Relaxed structures from a DFT study of these cases:
- C on O's site with added F near the interface of amorphous HfO2 on amorphous In2O3
- C on O's site near the interface of amorphous HfO2 on amorphous In2O3

They can include metastable forms and reference structures, such as a clean host or a free molecule. Learned potentials proposed many of the starting structures, and made any amorphous part.

A periodic cell (CFHf40In52O157, net moment 1 μB), relaxed in r2SCAN:
251
Lattice="11 0 0 0 11 0 0 0 26.2338" pbc="T T T"
O 10.922 9.519 0.001
Hf 5.432 5.561 0.201
O 9.533 7.183 0.234
Hf 7.745 8.22 0.205
O 5.881 9.538 0.205
O 1.125 0.863 0.529
O 10.985 4.63 0.475
In 9.847 0.254 0.583
O 3.817 6.597 0.563
O 7.763 0.901 0.702
In 1.759 5.801 0.751
O 2.749 3.753 0.955
O 2.853 9.736 1.086
In 0.824 2.909 1.326
In 5.771 0.414 1.352
In 4.393 8.397 1.502
O 3.828 1.344 1.563
O 8.704 9.416 1.653
O 9.958 2.02 1.799
O 6.533 7.456 1.768
In 10.699 8.45 1.942
In 8.008 2.943 1.967
O 5.567 4.747 1.998
O 1.481 7.427 2.163
In 2.199 0.192 2.434
O 6.166 2.139 2.544
In 4.245 3.148 2.647
O 8.318 4.829 2.875
O 1.144 4.921 2.91
O 0.236 10.302 3.109
O 1.441 2.023 3.233
O 5.635 10.223 3.171
In 7.42 9.101 3.27
In 6.564 5.945 3.39
O 4.24 7.549 3.449
In 10.193 5.385 3.553
O 9.894 7.484 3.668
In 10.352 1.443 3.812
In 2.366 6.556 3.833
O 8.329 2.068 4.015
O 3.6 4.47 4.215
In 6.494 1.003 4.444
O 2.787 10.561 4.434
O 4.519 1.928 4.58
O 10.487 3.48 4.621
In 1.633 3.641 4.646
O 7.05 7.572 4.588
O 7.88 10.407 4.865
In 4.309 9.027 4.961
In 0.893 9.711 5.093
O 6.584 4.91 5.331
O 2.276 8.088 5.438
In 8.441 3.581 5.54
O 1.397 5.576 5.63
In 8.909 7.578 5.586
O 10.656 0.576 5.665
O 9.354 5.567 5.73
In 4.963 3.618 5.77
In 3.352 0.886 6.025
O 6.834 2.28 6.223
O 1.919 2.523 6.418
O 10.315 8.955 6.366
O 5.023 10.51 6.443
O 4.745 7.746 6.644
In 8.963 10.658 6.594
In 2.913 6.529 6.893
In 6.22 6.244 7.034
F 1.796 10.775 7.044
In 10.862 5.104 7.124
O 4.394 5.013 7.243
O 7.638 7.955 7.28
In 0.317 1.662 7.44
O 4.28 2.218 7.424
O 9.769 3.194 7.358
In 6.111 1.379 7.966
In 5.82 9.129 8.035
O 7.535 10.792 8.148
O 1.759 5.091 8.197
O 10.289 0.075 8.374
O 7.64 5.215 8.426
O 10.479 6.803 8.408
In 0.005 8.963 8.417
In 3.085 3.51 8.522
O 2.592 7.626 8.736
C 2.142 8.804 8.898
O 5.924 7.076 9.135
In 8.309 7.126 9.149
O 1.464 2.139 9.335
In 8.712 3.515 9.258
O 2.929 9.71 9.303
O 6.765 2.759 9.388
O 9.403 8.896 9.742
O 10.486 4.428 9.792
In 0.936 5.965 9.882
In 8.771 10.916 9.949
In 6.075 4.786 9.973
O 5.817 9.693 10.094
O 4.095 4.207 10.168
In 2.09 0.421 10.322
In 5.409 0.765 10.632
O 9.385 1.844 10.632
In 0.256 3.008 11.084
In 5.45 7.91 11.132
O 7.842 7.325 11.212
O 7.825 4.316 11.272
O 0.815 10.186 11.302
O 3.343 7.335 11.412
O 0.369 7.149 11.458
O 3.566 1.027 11.581
O 1.619 4.73 11.566
O 5.678 5.889 11.78
In 9.593 8.247 11.876
In 3.657 5.311 11.994
O 8.876 10.241 12.038
O 6.752 0.938 12.179
In 1.829 8.523 12.176
In 8.127 2.551 12.347
O 0.973 1.714 12.635
In 7.631 5.834 12.738
O 10.156 3.703 12.845
In 10.604 0.011 13.012
In 0.142 5.51 13.029
O 5.767 8.704 13.149
In 2.995 2.264 13.195
O 4.43 3.681 13.165
O 9.436 6.746 13.447
O 0.009 8.967 13.444
In 7.175 10.224 13.36
O 3.078 9.116 13.679
O 9.231 1.531 13.896
O 7.124 3.406 14.1
O 1.543 3.927 14.245
O 3.989 6.07 14.207
Hf 0.046 2.617 14.559
O 6.745 5.969 14.611
O 3.623 1.033 14.717
Hf 4.5 8.084 14.742
Hf 5.383 4.327 14.837
O 0.786 6.47 14.754
O 8.601 9.164 14.796
O 0.457 0.541 14.967
In 2.219 10.466 14.981
O 6.871 0.381 15.148
Hf 10.408 8.049 15.204
Hf 2.411 5.509 15.541
Hf 7.929 2.225 15.577
O 9.649 3.636 15.617
O 1.19 8.82 15.788
O 3.567 3.852 15.933
O 6.107 8.395 15.879
O 3.864 9.761 16.171
Hf 4.919 0.635 16.253
O 5.898 2.626 16.266
O 9.246 6.526 16.31
Hf 7.155 6.844 16.449
O 3.321 7.18 16.354
O 9.141 0.866 16.547
Hf 8.084 10.105 16.527
O 0.878 2.384 16.565
O 5.688 5.378 16.731
O 10.069 9.465 16.94
Hf 9.393 4.73 17.292
Hf 0.058 0.742 17.41
O 1.7 5.047 17.371
Hf 2.287 8.515 17.437
O 8.029 3.237 17.453
O 6.267 10.73 17.496
Hf 2.543 3.115 17.645
O 3.675 1.2 17.678
O 7.843 8.38 17.766
O 1.566 10.441 17.843
Hf 6.24 4.002 18.011
O 0.645 7.496 18.16
O 7.656 5.619 18.253
O 4.38 3.485 18.537
O 10.597 4.447 18.799
Hf 9.921 8.623 18.825
O 8.478 10.391 18.822
O 10.074 1.556 19.022
O 1.482 1.671 18.955
Hf 6.569 9.668 19.139
O 3.143 9.041 19.274
Hf 2.922 0.152 19.391
Hf 1.197 5.829 19.387
O 5.83 7.832 19.401
O 2.122 3.893 19.631
O 3.137 6.287 19.559
O 9.072 7.181 19.9
O 4.97 10.725 19.9
Hf 0.241 2.927 20.131
O 6.129 4.476 20.086
Hf 7.15 6.404 20.227
O 10.524 9.892 20.238
Hf 8.937 0.606 20.422
Hf 4.087 3.659 20.508
O 7.207 1.797 20.563
Hf 4.032 7.643 20.556
O 0.529 7.407 20.686
O 3.66 1.701 20.784
O 7.195 10.237 21.051
O 0.295 4.914 21.188
O 1.931 10.748 21.221
O 9.587 2.491 21.317
O 8.435 5.135 21.292
Hf 5.636 0.77 21.534
O 5.502 6.648 21.574
Hf 0.871 9.088 21.748
Hf 7.459 3.481 21.81
Hf 9.9 6.536 21.849
O 3.213 4.739 21.947
O 1.09 2.471 21.994
O 7.824 7.608 21.97
O 5.383 2.849 22.131
O 2.798 8.012 22.096
O 9.349 0.123 22.353
O 10.033 8.533 22.642
O 4.269 10.902 22.702
Hf 2.494 1.063 22.815
Hf 8.065 9.565 22.876
Hf 1.324 4.453 23.026
O 6.501 4.76 23.208
Hf 10.254 1.791 23.266
O 0.572 6.428 23.272
Hf 6.614 6.768 23.426
O 6.795 0.309 23.471
O 8.234 2.737 23.458
Hf 4.46 4.409 23.571
O 6.212 8.803 23.656
O 0.837 0.588 23.811
O 3.007 2.834 23.788
O 1.186 9.016 23.836
O 9.09 6.312 23.88
O 10.766 3.66 24.027
O 4.676 6.402 24.122
Hf 2.673 7.307 24.076
O 2.554 5.24 24.44
Hf 5.073 10.304 24.522
Hf 10.496 7.888 24.695
O 3.179 0.447 24.834
O 8.627 9.069 24.797
O 3.564 8.932 24.902
O 9.385 1.108 24.977
Hf 7.464 1.79 25.076
In 9.435 4.814 25.345
O 5.516 1.16 25.531
O 4.986 3.887 25.472
O 6.912 6.587 25.515
Hf 1.827 10.116 25.55
O 1.294 7.35 25.625
In 3.566 2.264 25.848
O 7.908 3.585 26.109

A periodic cell (CFHf40In52O157, charge +3), relaxed in r2SCAN:
251
Lattice="11 0 0 0 11 0 0 0 26.2338" pbc="T T T"
O 7.8 3.718 0
O 10.896 9.501 0.018
O 9.566 7.13 0.234
Hf 7.745 8.112 0.214
Hf 5.793 5.365 0.332
O 5.843 9.404 0.332
In 1.891 5.647 0.448
O 0.018 4.583 0.502
O 4.041 6.292 0.455
In 9.823 0.229 0.6
O 1.09 0.843 0.572
O 7.743 0.897 0.737
O 2.766 3.657 0.989
O 2.748 9.704 1.078
In 4.148 8.214 1.152
In 5.756 0.293 1.409
In 0.825 2.881 1.401
O 3.833 1.262 1.61
O 6.763 6.979 1.607
O 8.714 9.348 1.668
O 9.962 1.972 1.866
In 10.808 8.301 1.855
In 7.988 2.848 2.029
O 1.627 7.231 1.955
O 5.665 4.53 2.139
In 2.182 0.148 2.443
O 6.163 1.984 2.628
In 4.248 3.043 2.704
O 1.164 4.77 2.968
O 0.283 10.184 3.135
O 8.358 4.632 3.153
O 4.333 7.448 3.175
O 1.468 1.945 3.316
In 7.558 9.161 3.333
In 6.607 5.887 3.423
O 5.705 10.185 3.351
In 10.27 5.294 3.603
In 2.481 6.381 3.64
O 10.099 7.398 3.67
In 10.379 1.367 3.864
O 8.357 1.941 4.058
O 3.603 4.441 4.246
In 6.515 0.969 4.501
O 7.205 7.547 4.49
O 2.88 10.513 4.451
O 4.512 1.923 4.682
O 10.52 3.368 4.72
In 1.644 3.577 4.718
In 4.338 8.934 4.653
O 7.9 10.368 5.003
In 0.959 9.604 5.071
O 2.326 7.939 5.172
In 8.446 3.58 5.445
O 6.568 4.944 5.379
In 9.035 7.499 5.553
O 10.693 0.511 5.716
O 1.357 5.488 5.689
In 4.979 3.63 5.834
O 9.402 5.491 5.768
In 3.351 0.867 6.085
O 6.825 2.355 6.21
O 4.784 7.753 6.355
O 10.429 8.872 6.396
O 1.936 2.52 6.547
In 9.052 10.541 6.675
O 5.058 10.662 6.699
In 2.891 6.536 6.766
F 1.843 10.63 6.929
In 6.222 6.309 7.006
In 10.856 5.049 7.206
O 7.783 7.762 7.2
O 4.374 5.066 7.25
O 9.688 3.143 7.419
In 0.271 1.645 7.47
O 4.309 2.203 7.551
In 6.154 1.244 7.814
In 5.188 9.101 8.083
O 7.706 10.942 8.216
O 1.794 5.262 8.266
O 3.016 8.169 8.256
O 10.442 6.774 8.449
O 10.439 10.988 8.436
In 2.996 3.528 8.489
In 0.061 8.865 8.495
O 7.382 5.111 8.579
C 2.249 9.027 8.798
O 5.868 7.377 9.031
In 8.222 7.153 9.135
O 1.391 2.189 9.342
In 8.606 3.468 9.291
O 2.816 10.034 9.309
O 6.502 2.353 9.587
O 10.408 4.434 9.745
O 9.402 8.868 9.747
In 0.854 5.958 9.951
O 5.573 9.982 10.027
In 8.899 10.913 9.966
In 5.931 4.558 10.056
O 3.951 4.176 10.188
In 1.929 0.563 10.547
O 9.339 1.881 10.61
In 5.46 0.897 10.862
In 0.209 3.062 11.077
In 5.419 8.018 11.079
O 3.251 7.394 11.202
O 7.734 7.37 11.169
O 7.706 4.23 11.251
O 0.715 10.146 11.312
O 3.578 1.292 11.473
O 0.295 7.148 11.495
O 1.548 4.76 11.608
O 5.595 5.947 11.636
In 9.514 8.231 11.897
In 3.585 5.402 11.989
O 8.836 10.244 12.033
In 1.774 8.502 12.179
O 6.773 0.979 12.364
In 8.165 2.568 12.428
O 1.012 1.674 12.483
In 7.489 5.853 12.692
O 10.123 3.675 12.838
In 10.567 10.97 13.049
O 4.463 3.753 13.117
In 0.041 5.513 13.078
O 5.746 8.746 13.065
In 2.967 2.388 13.235
O 9.303 6.688 13.384
In 7.188 10.203 13.445
O 10.949 8.916 13.456
O 3.081 9.137 13.608
O 9.241 1.513 13.927
O 7.158 3.485 14.138
O 3.841 6.14 14.096
O 1.522 3.895 14.216
O 6.561 6.066 14.542
Hf 0.022 2.6 14.597
O 3.658 1.064 14.655
Hf 4.486 8.094 14.713
Hf 5.367 4.336 14.844
O 0.701 6.454 14.791
O 8.62 9.209 14.815
O 0.494 0.556 14.882
In 2.253 10.502 14.939
O 6.879 0.407 15.187
Hf 10.407 8.094 15.271
Hf 2.376 5.535 15.527
Hf 7.915 2.245 15.616
O 9.652 3.644 15.629
O 1.206 8.867 15.747
O 6.116 8.463 15.799
O 3.544 3.885 15.894
O 3.864 9.777 16.127
Hf 4.916 0.65 16.252
O 5.879 2.649 16.257
O 9.183 6.538 16.263
O 3.326 7.192 16.314
Hf 7.125 6.896 16.432
O 9.159 0.901 16.562
O 0.873 2.358 16.557
Hf 8.084 10.142 16.569
O 5.685 5.399 16.712
O 10.075 9.488 16.968
Hf 9.361 4.763 17.292
O 1.676 5.048 17.351
Hf 2.284 8.539 17.409
Hf 0.043 0.761 17.483
O 8.011 3.257 17.463
O 6.256 10.768 17.52
O 3.654 1.218 17.659
Hf 2.525 3.132 17.652
O 7.821 8.408 17.736
O 1.548 10.453 17.854
Hf 6.218 4.026 18.014
O 0.631 7.501 18.074
O 7.633 5.648 18.239
O 4.354 3.513 18.53
O 10.572 4.471 18.786
O 8.479 10.405 18.843
Hf 9.956 8.642 18.869
O 1.462 1.7 18.96
O 10.048 1.593 19.062
O 3.157 9.09 19.21
Hf 6.565 9.696 19.161
Hf 1.174 5.848 19.346
O 5.82 7.863 19.338
Hf 2.917 0.183 19.392
O 3.101 6.334 19.493
O 2.103 3.922 19.629
O 9.017 7.242 19.905
O 4.96 10.744 19.925
O 6.118 4.477 20.078
Hf 0.214 2.963 20.15
Hf 7.131 6.418 20.203
O 10.526 9.96 20.248
Hf 8.919 0.629 20.465
Hf 4.079 3.688 20.516
Hf 4.011 7.688 20.475
O 7.197 1.824 20.606
O 0.457 7.472 20.576
O 3.662 1.728 20.785
O 7.188 10.266 21.083
O 0.27 4.939 21.173
O 1.924 10.788 21.22
O 8.423 5.156 21.27
O 9.568 2.517 21.366
Hf 5.62 0.805 21.546
O 5.467 6.675 21.461
Hf 0.857 9.12 21.716
Hf 7.445 3.52 21.842
Hf 9.89 6.552 21.83
O 1.078 2.495 22.003
O 3.189 4.743 21.963
O 7.796 7.609 22.008
O 2.775 8.106 22.002
O 5.365 2.877 22.154
O 9.335 0.146 22.4
O 10.022 8.544 22.621
O 4.261 10.935 22.737
Hf 2.47 1.09 22.826
Hf 8.068 9.569 22.903
Hf 1.319 4.467 23.002
O 0.708 6.506 23.139
O 6.452 4.824 23.179
Hf 10.232 1.829 23.305
Hf 6.429 6.846 23.344
O 6.79 0.366 23.537
O 8.207 2.824 23.537
Hf 4.442 4.413 23.606
O 6.174 8.875 23.646
O 3.006 2.839 23.809
O 1.176 9.079 23.802
O 0.819 0.638 23.86
O 9.3 6.282 23.89
O 4.513 6.471 23.869
O 10.778 3.691 24.041
Hf 2.619 7.334 23.956
O 2.499 5.235 24.506
Hf 5.037 10.325 24.527
Hf 10.496 7.885 24.66
O 8.623 9.032 24.806
O 3.162 0.449 24.854
O 9.353 1.176 25.035
O 3.541 8.901 24.963
Hf 7.419 1.8 25.095
O 6.898 6.594 25.348
In 9.454 4.806 25.384
O 5.061 3.83 25.463
Hf 1.766 10.149 25.523
O 5.504 1.088 25.62
O 1.294 7.36 25.569
In 3.6 2.241 25.869

A periodic cell (CFHf40In52O157, charge +2, net moment 1 μB), relaxed in r2SCAN:
251
Lattice="11 0 0 0 11 0 0 0 26.2338" pbc="T T T"
O 7.799 3.708 0.013
O 9.561 7.143 0.233
Hf 7.727 8.127 0.198
Hf 5.772 5.389 0.344
O 5.846 9.421 0.31
In 1.879 5.655 0.425
O 0.018 4.585 0.457
O 4.028 6.323 0.487
In 9.831 0.246 0.622
O 1.072 0.869 0.567
O 7.742 0.902 0.745
O 2.749 3.67 1.004
O 2.727 9.723 1.079
In 4.158 8.259 1.166
In 5.751 0.325 1.41
In 0.789 2.914 1.433
O 3.81 1.266 1.607
O 6.751 6.996 1.605
O 8.706 9.341 1.647
In 10.781 8.286 1.814
O 9.941 1.975 1.91
O 1.611 7.235 1.927
In 7.974 2.851 2.071
O 5.653 4.557 2.155
In 2.137 0.166 2.443
O 6.147 1.999 2.654
In 4.225 3.069 2.688
O 1.113 4.787 2.962
O 0.232 10.168 3.045
O 8.355 4.657 3.185
O 4.341 7.554 3.198
O 1.427 1.957 3.322
In 7.546 9.188 3.312
O 5.7 10.207 3.297
In 6.605 5.914 3.435
In 2.521 6.399 3.575
In 10.263 5.342 3.703
O 10.187 7.478 3.76
In 10.346 1.375 3.926
O 8.312 1.921 4.104
O 3.549 4.542 4.224
O 7.229 7.574 4.475
O 2.696 10.509 4.531
In 6.423 0.936 4.565
O 4.392 2.028 4.605
O 10.471 3.381 4.737
In 1.605 3.602 4.711
In 4.325 9.038 4.719
In 0.81 9.438 4.943
O 7.961 10.359 4.975
O 2.322 7.914 5.115
O 6.523 5.018 5.402
In 8.384 3.589 5.456
In 9.002 7.527 5.603
O 10.784 0.411 5.719
O 1.235 5.484 5.698
In 4.923 3.71 5.789
O 9.334 5.512 5.806
In 3.265 0.93 6.015
O 6.743 2.399 6.196
O 5.123 10.733 6.183
O 1.825 2.522 6.51
O 4.779 7.901 6.467
O 10.454 8.825 6.485
In 2.781 6.523 6.735
In 9.039 10.502 6.687
In 6.143 6.356 7.077
In 10.796 5.011 7.23
O 4.318 5.162 7.227
O 7.72 7.857 7.221
O 4.232 2.356 7.395
O 9.621 3.109 7.391
In 0.231 1.613 7.524
F 2.025 10.907 7.535
In 5.999 1.337 7.813
In 5.699 9.335 7.859
O 7.415 10.751 8.09
C 2.311 8.192 8.228
O 1.737 5.215 8.282
O 10.189 0.007 8.414
In 2.96 3.545 8.52
O 10.362 6.703 8.545
O 7.351 5.17 8.595
In 0.108 8.965 8.663
O 3.211 8.729 8.75
O 4.65 0.017 8.981
O 5.952 7.646 9.081
In 8.249 7.144 9.159
O 1.501 2.045 9.332
In 8.622 3.406 9.304
O 6.605 2.399 9.532
In 2.618 0.246 9.709
O 10.521 4.152 9.726
O 9.39 8.87 9.807
In 0.749 5.803 9.993
In 8.55 10.805 10.042
In 6 4.503 10.125
O 4.015 4.105 10.193
O 1.278 9.825 10.372
O 9.276 1.769 10.611
In 5.537 0.855 10.808
O 6.573 10.007 10.843
In 0.287 2.739 11.102
In 5.599 7.979 11.147
O 7.816 4.261 11.243
O 7.855 7.261 11.236
O 3.433 7.363 11.216
O 3.571 1.026 11.389
O 0.377 7.118 11.499
O 1.61 4.655 11.596
O 5.675 5.877 11.699
In 9.586 8.245 11.922
In 3.623 5.378 11.99
In 1.905 8.566 11.961
O 8.921 10.277 12.119
In 8.23 2.602 12.422
O 6.654 1.246 12.462
O 0.993 1.627 12.786
O 10.178 3.652 12.788
In 7.595 5.808 12.779
In 3.031 2.208 13.029
O 4.402 3.696 13.131
In 0.153 5.467 13.08
O 5.77 8.642 13.162
In 7.028 10.291 13.178
O 0.15 9.005 13.318
O 9.431 6.736 13.466
O 3.1 9.076 13.562
In 10.179 10.812 13.675
O 9.218 1.613 14.017
O 7.18 3.557 14.146
O 3.927 6.096 14.156
O 1.48 4.032 14.278
O 3.632 1.024 14.611
Hf 0.103 2.635 14.597
O 6.618 6.071 14.592
Hf 4.508 8.102 14.743
O 8.782 9.355 14.682
Hf 5.348 4.342 14.828
O 0.758 6.491 14.799
In 2.223 10.463 14.813
O 6.861 0.364 15.117
O 0.466 0.551 15.165
Hf 10.436 8.015 15.225
Hf 7.904 2.247 15.608
O 9.655 3.665 15.62
Hf 2.406 5.534 15.552
O 1.185 8.884 15.727
O 6.194 8.482 15.816
O 3.55 3.872 15.923
O 3.845 9.773 16.079
Hf 4.9 0.642 16.205
O 5.872 2.633 16.233
O 9.187 6.554 16.28
O 3.338 7.211 16.344
Hf 7.113 6.864 16.47
Hf 8.038 10.095 16.503
O 9.104 0.855 16.565
O 0.868 2.458 16.594
O 5.664 5.377 16.727
O 10.024 9.402 16.917
Hf 9.373 4.749 17.281
Hf 0.058 0.789 17.426
O 1.712 5.075 17.383
Hf 2.264 8.564 17.388
O 8.014 3.249 17.461
O 6.236 10.761 17.485
O 3.632 1.196 17.626
Hf 2.539 3.141 17.659
O 7.813 8.397 17.76
O 1.491 10.444 17.894
Hf 6.22 4.005 18.016
O 0.639 7.507 18.083
O 7.632 5.631 18.245
O 4.375 3.462 18.552
O 10.583 4.475 18.782
Hf 9.922 8.645 18.831
O 8.467 10.409 18.819
O 10.044 1.601 19.041
O 1.467 1.705 18.955
Hf 6.558 9.707 19.137
O 3.164 9.088 19.189
Hf 1.187 5.853 19.35
O 5.823 7.868 19.341
Hf 2.906 0.188 19.378
O 3.122 6.307 19.538
O 2.11 3.92 19.643
O 9.035 7.221 19.896
O 4.954 10.759 19.908
Hf 0.213 2.961 20.137
O 6.117 4.483 20.082
Hf 7.134 6.421 20.199
O 10.493 9.946 20.245
Hf 8.927 0.625 20.439
Hf 4.078 3.694 20.525
Hf 4.015 7.698 20.474
O 7.195 1.826 20.6
O 0.478 7.461 20.594
O 3.653 1.73 20.794
O 7.178 10.268 21.068
O 0.266 4.935 21.176
O 1.915 10.789 21.21
O 8.417 5.156 21.277
O 9.568 2.514 21.358
Hf 5.615 0.807 21.532
O 5.468 6.678 21.465
Hf 0.844 9.124 21.702
Hf 7.442 3.517 21.841
Hf 9.894 6.55 21.821
O 1.075 2.494 22
O 3.186 4.745 21.981
O 7.794 7.613 21.995
O 2.781 8.116 22.004
O 5.363 2.876 22.155
O 9.328 0.148 22.389
O 10.017 8.544 22.615
O 4.261 10.936 22.73
Hf 2.47 1.093 22.816
Hf 8.058 9.575 22.887
Hf 1.314 4.467 23.001
O 0.698 6.502 23.148
O 6.446 4.82 23.186
Hf 10.229 1.823 23.298
Hf 6.434 6.845 23.339
O 6.79 0.362 23.541
O 8.205 2.824 23.539
Hf 4.438 4.417 23.618
O 6.164 8.873 23.637
O 2.997 2.842 23.816
O 1.173 9.082 23.788
O 0.82 0.636 23.854
O 9.283 6.285 23.885
O 4.516 6.474 23.881
Hf 2.619 7.345 23.949
O 10.767 3.689 24.026
O 2.495 5.243 24.51
Hf 5.038 10.333 24.525
Hf 10.489 7.89 24.647
O 3.16 0.452 24.849
O 8.609 9.025 24.788
O 9.356 1.175 25.039
O 3.535 8.91 24.962
Hf 7.425 1.801 25.105
O 6.892 6.591 25.349
In 9.435 4.795 25.365
O 5.034 3.85 25.486
Hf 1.755 10.156 25.512
O 5.499 1.105 25.617
O 1.288 7.379 25.559
In 3.572 2.245 25.875
O 10.882 9.516 26.222

A periodic cell (CFHf40In52O157, charge +2, net moment 1 μB), relaxed in r2SCAN:
251
Lattice="11 0 0 0 11 0 0 0 26.2338" pbc="T T T"
O 10.91 9.532 0.003
Hf 5.469 5.536 0.204
O 9.526 7.204 0.248
Hf 7.728 8.225 0.171
O 5.858 9.544 0.238
O 1.098 0.88 0.548
O 10.949 4.63 0.489
In 9.831 0.251 0.597
In 1.768 5.759 0.607
O 3.832 6.543 0.553
O 7.738 0.914 0.734
O 2.717 3.74 0.969
O 2.808 9.727 1.099
In 5.729 0.421 1.353
In 0.787 2.917 1.36
In 4.348 8.374 1.41
O 3.791 1.343 1.571
O 6.52 7.425 1.746
O 8.677 9.401 1.659
O 9.936 2.006 1.844
In 10.673 8.378 1.875
In 7.968 2.886 1.981
O 5.555 4.719 2.015
O 1.451 7.335 2.093
In 2.145 0.193 2.415
O 6.115 2.116 2.596
In 4.194 3.159 2.638
O 1.103 4.85 2.93
O 8.276 4.734 3.005
O 0.187 10.255 3.076
In 7.365 9.104 3.232
O 5.572 10.228 3.201
O 1.411 1.996 3.282
In 6.54 5.942 3.374
O 4.19 7.576 3.393
In 10.18 5.332 3.55
In 2.355 6.5 3.748
O 9.952 7.429 3.678
In 10.317 1.41 3.845
O 8.282 1.982 4.048
O 3.537 4.539 4.208
In 6.387 0.975 4.474
O 7.053 7.568 4.541
O 2.671 10.577 4.475
O 4.391 2.013 4.566
O 10.443 3.43 4.647
In 1.58 3.633 4.666
In 4.255 9.092 4.844
O 7.821 10.376 4.857
In 0.794 9.632 5.014
O 6.532 4.965 5.346
O 2.218 8.06 5.365
In 8.37 3.571 5.47
In 8.897 7.492 5.54
O 10.662 0.496 5.685
O 1.323 5.548 5.663
In 4.913 3.69 5.754
O 9.332 5.495 5.77
In 3.23 0.971 5.993
O 6.729 2.329 6.198
O 5.009 10.672 6.223
O 10.274 8.897 6.34
O 1.771 2.608 6.52
O 4.697 7.853 6.566
In 8.878 10.604 6.572
In 2.858 6.58 6.809
In 6.147 6.321 7.029
In 10.816 5.018 7.17
O 4.339 5.127 7.211
O 7.69 7.793 7.229
F 1.853 10.883 7.248
O 9.606 3.096 7.346
O 4.195 2.344 7.372
In 0.207 1.585 7.511
In 5.92 1.298 7.828
In 5.595 9.315 7.977
O 7.329 10.718 8.047
O 1.775 5.339 8.253
O 10.082 10.984 8.341
In 10.813 8.886 8.41
In 2.926 3.56 8.479
O 10.352 6.733 8.453
O 2.85 8.257 8.547
O 7.326 5.134 8.58
C 2.022 9.048 8.837
O 4.516 10.946 9.049
O 5.905 7.608 9.132
In 8.151 7.113 9.185
O 1.484 2.014 9.305
In 8.61 3.391 9.266
O 6.575 2.341 9.537
O 10.532 4.221 9.583
O 9.325 8.831 9.801
In 2.504 0.227 9.971
In 0.739 5.888 9.953
In 8.518 10.786 10.017
O 3.97 4.163 10.141
In 5.975 4.454 10.124
O 9.327 1.762 10.554
O 6.606 9.976 10.74
In 5.545 0.786 10.867
In 0.307 2.869 11.018
O 7.813 4.203 11.195
In 5.634 7.98 11.217
O 1.141 10.245 11.232
O 7.841 7.223 11.262
O 3.439 7.415 11.274
O 3.623 1.181 11.427
O 1.588 4.712 11.541
O 0.376 7.168 11.472
O 5.68 5.853 11.689
In 3.625 5.389 11.974
In 9.565 8.206 11.954
O 9.018 10.267 12.096
In 1.905 8.509 12.156
In 8.276 2.554 12.394
O 6.751 1.149 12.47
O 1.019 1.741 12.671
O 10.18 3.661 12.721
In 7.605 5.715 12.79
In 10.776 10.991 12.952
In 3.056 2.26 13.13
O 4.456 3.719 13.108
In 0.153 5.452 13.087
O 5.823 8.721 13.198
In 7.24 10.262 13.321
O 9.419 6.651 13.436
O 0.075 8.94 13.411
O 3.143 9.048 13.692
O 9.306 1.537 13.938
O 7.24 3.626 14.099
O 3.92 6.08 14.143
O 1.52 3.975 14.234
O 3.694 1.017 14.64
Hf 0.101 2.579 14.58
O 6.573 6.147 14.562
Hf 5.369 4.365 14.824
O 0.775 6.492 14.77
Hf 4.579 8.047 14.768
O 8.648 9.158 14.795
O 0.525 0.507 14.939
In 2.295 10.45 14.956
O 6.926 0.391 15.155
Hf 10.451 8.087 15.226
Hf 7.969 2.253 15.548
Hf 2.402 5.531 15.543
O 9.71 3.663 15.593
O 1.231 8.838 15.79
O 3.573 3.873 15.904
O 6.154 8.463 15.937
Hf 4.958 0.643 16.23
O 5.923 2.655 16.19
O 3.902 9.769 16.178
O 9.257 6.543 16.286
Hf 7.187 6.882 16.448
O 3.366 7.171 16.359
O 9.168 0.902 16.547
O 0.913 2.357 16.547
Hf 8.108 10.129 16.522
O 5.728 5.388 16.709
O 10.105 9.504 16.951
Hf 9.425 4.745 17.271
Hf 0.076 0.731 17.428
O 8.055 3.256 17.416
O 1.702 5.043 17.369
Hf 2.327 8.523 17.437
O 6.299 10.776 17.503
O 3.692 1.216 17.642
Hf 2.564 3.116 17.64
O 7.887 8.395 17.778
O 1.589 10.437 17.865
Hf 6.266 4.013 17.993
O 0.668 7.504 18.143
O 7.679 5.632 18.24
O 4.399 3.503 18.52
O 10.606 4.453 18.797
Hf 9.942 8.634 18.83
O 8.495 10.41 18.829
O 1.499 1.685 18.944
O 10.094 1.56 19.035
Hf 6.586 9.691 19.134
O 3.177 9.049 19.271
Hf 2.943 0.169 19.379
Hf 1.209 5.835 19.377
O 5.852 7.85 19.404
O 2.135 3.9 19.631
O 3.156 6.279 19.559
O 9.093 7.185 19.904
O 4.984 10.756 19.886
Hf 0.25 2.938 20.131
O 6.151 4.485 20.068
Hf 7.169 6.413 20.206
O 10.533 9.908 20.246
Hf 8.944 0.622 20.431
Hf 4.095 3.698 20.495
Hf 4.049 7.646 20.543
O 7.216 1.816 20.577
O 0.541 7.423 20.669
O 3.678 1.73 20.772
O 7.194 10.258 21.056
O 0.302 4.924 21.188
O 1.947 10.766 21.213
O 9.592 2.506 21.33
O 8.434 5.155 21.311
Hf 5.63 0.8 21.516
O 5.513 6.633 21.561
Hf 0.879 9.104 21.729
Hf 7.467 3.497 21.821
Hf 9.915 6.546 21.838
O 1.092 2.478 22.002
O 3.212 4.752 21.968
O 7.822 7.628 21.971
O 5.385 2.88 22.13
O 2.817 8.033 22.083
O 9.35 0.135 22.366
O 10.039 8.541 22.635
O 4.277 10.926 22.706
Hf 2.489 1.073 22.81
Hf 8.066 9.574 22.87
Hf 1.329 4.461 23.025
O 6.508 4.761 23.244
Hf 10.255 1.798 23.276
O 0.602 6.449 23.255
Hf 6.595 6.777 23.397
O 6.799 0.324 23.495
O 8.241 2.764 23.485
Hf 4.467 4.403 23.574
O 6.217 8.81 23.685
O 0.838 0.599 23.827
O 3.005 2.841 23.796
O 1.191 9.036 23.817
O 9.126 6.321 23.89
O 10.775 3.668 24.037
Hf 2.675 7.318 24.044
O 4.658 6.405 24.097
O 2.525 5.249 24.491
Hf 5.066 10.322 24.511
Hf 10.494 7.895 24.673
O 3.171 0.444 24.841
O 8.636 9.084 24.796
O 3.562 8.928 24.922
O 9.377 1.126 25.003
Hf 7.455 1.787 25.073
In 9.413 4.784 25.32
O 5.502 1.163 25.547
O 4.968 3.88 25.488
O 6.914 6.589 25.496
Hf 1.808 10.115 25.53
O 1.293 7.393 25.607
In 3.538 2.263 25.844
O 7.875 3.599 26.146
